Computed properties of TaHf6 (I4/mmm)

TaHf6 was derived from TaNb6 (I4/mmm; itself a constructed crystal) by replacing Nb by Hf.

We optimised the atoms and lattice with plane-wave r2SCAN in our DFT code, keeping the symmetry. For comparison we relaxed it with the hybrid HSE06 (our DFT code) and PBEsol (our DFT code).

Computing times, on virtual CPUs of a shared AMD EPYC server
Method | k-points | One run
r2SCAN (our DFT code) | 11×11×11 | 3.1 min on 1 CPU
PBEsol (our DFT code) | 11×11×11 | 2.4 min on 1 CPU
mBEEF (VASP) | 11×11×11 | not given
r2SCAN+SOC (our DFT code) | 11×11×11 | 3.4 min on 8 CPUs
HSE06 (our DFT code) | 9×9×9 | 88 s on 16 CPUs
HISS (our DFT code) | 9×9×9 | 2.7 min on 16 CPUs
One run is the wall time to compute the 7-atom cell from scratch, at fixed geometry with those k-points, plus any analysis of its bands, orbitals and charges, which differs between methods.

The cell's proportions changed by 38% as it relaxed. r2SCAN: This metal's shear constants change too much with the k-mesh or smearing to give. HSE06 tends to make a metal's bands too wide and its moments too large, so a GGA is often nearer to measurement. The density of states is a broadened average over interpolated bands, and can be 20% or more from the value at the Fermi level itself.

The crystal is tetragonal (I4/mmm). Its primitive cell in POSCAR format:
TaHf6
1.0
0 -3.152 0
-3.152 0 0
1.576 -1.576 -15.372
Hf Ta
6 1
Direct
0.1402 0.8598 0.7196
0.8598 0.1402 0.2804
0.2866 0.7134 0.4268
0.7134 0.2866 0.5732
0.4329 0.5671 0.1342
0.5671 0.4329 0.8658
0 0 0

Formation energy (eV/atom): r2SCAN gives 0.135, HSE06 gives 0.163, PBEsol gives 0.123
Volume per atom (Å³): r2SCAN gives 21.82, HSE06 gives 22.26, PBEsol gives 21.02
Bulk modulus (GPa): r2SCAN gives 112, PBEsol gives 116
Density of states at E_F (states/eV per atom): r2SCAN gives 1.40, HSE06 gives 1.12, PBEsol gives 1.49
Shear modulus (GPa): PBEsol gives 39
Debye temperature from elasticity (K): PBEsol gives 201

It has no band gap in r2SCAN, and the states at the Fermi level are mainly Hf d. It has none in HSE06 or HISS either.

At 0 K, PBEsol finds no imaginary vibration at the zone centre. In r2SCAN it is unstable against its elements.